Relaxed structures from a DFT study of cyclo[CH(O)CHCHCHCHCH] adsorbed on Ir(111)

They can include metastable forms and reference structures, such as a clean host or a free molecule. Learned potentials proposed many of the starting structures, and made any amorphous part.

A slab (C6H6Ir96O), relaxed in rev-vdW-DF2 with the first 64 atoms held:
109
Lattice="10.9144 0 0 -5.4572 9.4522 0 0 0 27.5" pbc="T T F"
Ir 1.364 0.788 6
Ir 4.093 0.788 6
Ir 6.822 0.788 6
Ir 9.55 0.788 6
Ir 0 3.151 6
Ir 2.729 3.151 6
Ir 5.457 3.151 6
Ir 8.186 3.151 6
Ir -1.364 5.514 6
Ir 1.364 5.514 6
Ir 4.093 5.514 6
Ir 6.822 5.514 6
Ir -2.729 7.877 6
Ir 0 7.877 6
Ir 2.729 7.877 6
Ir 5.457 7.877 6
Ir 0 0 8.228
Ir 2.729 0 8.228
Ir 5.457 0 8.228
Ir 8.186 0 8.228
Ir -1.364 2.363 8.228
Ir 1.364 2.363 8.228
Ir 4.093 2.363 8.228
Ir 6.822 2.363 8.228
Ir -2.729 4.726 8.228
Ir 0 4.726 8.228
Ir 2.729 4.726 8.228
Ir 5.457 4.726 8.228
Ir -4.093 7.089 8.228
Ir -1.364 7.089 8.228
Ir 1.364 7.089 8.228
Ir 4.093 7.089 8.228
Ir 0 1.575 10.456
Ir 2.729 1.575 10.456
Ir 5.457 1.575 10.456
Ir 8.186 1.575 10.456
Ir -1.364 3.938 10.456
Ir 1.364 3.938 10.456
Ir 4.093 3.938 10.456
Ir 6.822 3.938 10.456
Ir -2.729 6.301 10.456
Ir 0 6.301 10.456
Ir 2.729 6.301 10.456
Ir 5.457 6.301 10.456
Ir -4.093 8.665 10.456
Ir -1.364 8.665 10.456
Ir 1.364 8.665 10.456
Ir 4.093 8.665 10.456
Ir 1.364 0.788 12.684
Ir 4.093 0.788 12.684
Ir 6.822 0.788 12.684
Ir 9.55 0.788 12.684
Ir 0 3.151 12.684
Ir 2.729 3.151 12.684
Ir 5.457 3.151 12.684
Ir 8.186 3.151 12.684
Ir -1.364 5.514 12.684
Ir 1.364 5.514 12.684
Ir 4.093 5.514 12.684
Ir 6.822 5.514 12.684
Ir -2.729 7.877 12.684
Ir 0 7.877 12.684
Ir 2.729 7.877 12.684
Ir 5.457 7.877 12.684
Ir -1.361 2.362 14.889
Ir 1.371 2.351 14.886
Ir 4.095 2.359 14.891
Ir 6.823 2.371 14.893
Ir -2.719 4.743 14.904
Ir -0.001 4.729 14.885
Ir 2.739 4.726 14.89
Ir 5.472 4.744 14.908
Ir -4.084 7.09 14.938
Ir 1.363 7.085 14.896
Ir 4.117 7.085 14.905
Ir -5.437 9.443 14.904
Ir -0.013 9.438 14.911
Ir 2.74 9.443 14.897
Ir -1.381 7.094 14.957
Ir -2.726 9.421 14.959
Ir 0.003 1.598 17.065
Ir 2.736 1.617 17.069
Ir 5.473 1.585 17.067
Ir 8.189 1.568 17.071
Ir -1.333 3.91 17.067
Ir 1.382 3.934 17.076
Ir 4.093 3.927 17.074
Ir 6.837 3.888 17.058
Ir 0.054 6.268 17.07
Ir 2.729 6.285 17.074
Ir 5.442 6.282 17.141
Ir -1.336 8.668 17.142
Ir 1.392 8.657 17.066
Ir 4.064 8.684 17.058
Ir -2.684 6.252 17.245
Ir -4.109 8.704 17.248
O -1.308 8.684 19.138
C 5.921 6.557 19.211
C 7.222 5.87 19.263
C 5.976 8.028 19.267
C -2.451 6.566 19.365
C -3.712 8.751 19.366
H 7.197 4.801 19.506
H 5.04 8.542 19.516
H 1.695 0.33 19.73
H -1.586 6.005 19.732
C -2.417 8.042 19.723
H 5.112 6.089 19.785
H -2.265 8.129 20.824

A slab (C6H6Ir96O), relaxed in rev-vdW-DF2 with the first 64 atoms held:
109
Lattice="10.9144 0 0 -5.4572 9.4522 0 0 0 27.5" pbc="T T F"
Ir 1.364 0.788 6
Ir 4.093 0.788 6
Ir 6.822 0.788 6
Ir 9.55 0.788 6
Ir 0 3.151 6
Ir 2.729 3.151 6
Ir 5.457 3.151 6
Ir 8.186 3.151 6
Ir -1.364 5.514 6
Ir 1.364 5.514 6
Ir 4.093 5.514 6
Ir 6.822 5.514 6
Ir -2.729 7.877 6
Ir 0 7.877 6
Ir 2.729 7.877 6
Ir 5.457 7.877 6
Ir 0 0 8.228
Ir 2.729 0 8.228
Ir 5.457 0 8.228
Ir 8.186 0 8.228
Ir -1.364 2.363 8.228
Ir 1.364 2.363 8.228
Ir 4.093 2.363 8.228
Ir 6.822 2.363 8.228
Ir -2.729 4.726 8.228
Ir 0 4.726 8.228
Ir 2.729 4.726 8.228
Ir 5.457 4.726 8.228
Ir -4.093 7.089 8.228
Ir -1.364 7.089 8.228
Ir 1.364 7.089 8.228
Ir 4.093 7.089 8.228
Ir 0 1.575 10.456
Ir 2.729 1.575 10.456
Ir 5.457 1.575 10.456
Ir 8.186 1.575 10.456
Ir -1.364 3.938 10.456
Ir 1.364 3.938 10.456
Ir 4.093 3.938 10.456
Ir 6.822 3.938 10.456
Ir -2.729 6.301 10.456
Ir 0 6.301 10.456
Ir 2.729 6.301 10.456
Ir 5.457 6.301 10.456
Ir -4.093 8.665 10.456
Ir -1.364 8.665 10.456
Ir 1.364 8.665 10.456
Ir 4.093 8.665 10.456
Ir 1.364 0.788 12.684
Ir 4.093 0.788 12.684
Ir 6.822 0.788 12.684
Ir 9.55 0.788 12.684
Ir 0 3.151 12.684
Ir 2.729 3.151 12.684
Ir 5.457 3.151 12.684
Ir 8.186 3.151 12.684
Ir -1.364 5.514 12.684
Ir 1.364 5.514 12.684
Ir 4.093 5.514 12.684
Ir 6.822 5.514 12.684
Ir -2.729 7.877 12.684
Ir 0 7.877 12.684
Ir 2.729 7.877 12.684
Ir 5.457 7.877 12.684
Ir 2.738 0.008 14.89
Ir -1.347 2.365 14.889
Ir 1.372 2.393 14.928
Ir 4.092 2.39 14.923
Ir 6.827 2.361 14.89
Ir -2.717 4.726 14.893
Ir 0.021 4.736 14.908
Ir 5.435 4.716 14.923
Ir -1.343 7.079 14.903
Ir 1.369 7.07 14.907
Ir 4.074 7.07 14.927
Ir 6.821 7.08 14.89
Ir -5.447 9.448 14.89
Ir 0.008 9.445 14.894
Ir 2.738 9.44 14.888
Ir 2.721 4.733 14.971
Ir 0.004 1.542 17.073
Ir 2.747 1.521 17.067
Ir 5.49 1.546 17.065
Ir 8.207 1.566 17.076
Ir -1.383 3.913 17.057
Ir 4.164 3.899 17.147
Ir 6.865 3.927 17.065
Ir -2.72 6.297 17.069
Ir -0.004 6.308 17.133
Ir 5.516 6.315 17.066
Ir -4.07 8.654 17.077
Ir -1.355 8.663 17.069
Ir 1.38 8.698 17.057
Ir 4.126 8.681 17.071
Ir 1.357 3.876 17.254
Ir 2.784 6.343 17.252
O 4.183 3.883 19.14
C 0.508 6.025 19.204
C 0.559 4.554 19.265
C 1.814 6.705 19.262
C 1.78 3.825 19.37
C 3.05 6.001 19.366
H -0.38 4.045 19.514
H 1.795 7.772 19.514
H 1.722 2.795 19.737
C 3.077 4.527 19.725
H 3.919 6.558 19.73
H -0.298 6.497 19.779
H 3.228 4.44 20.824
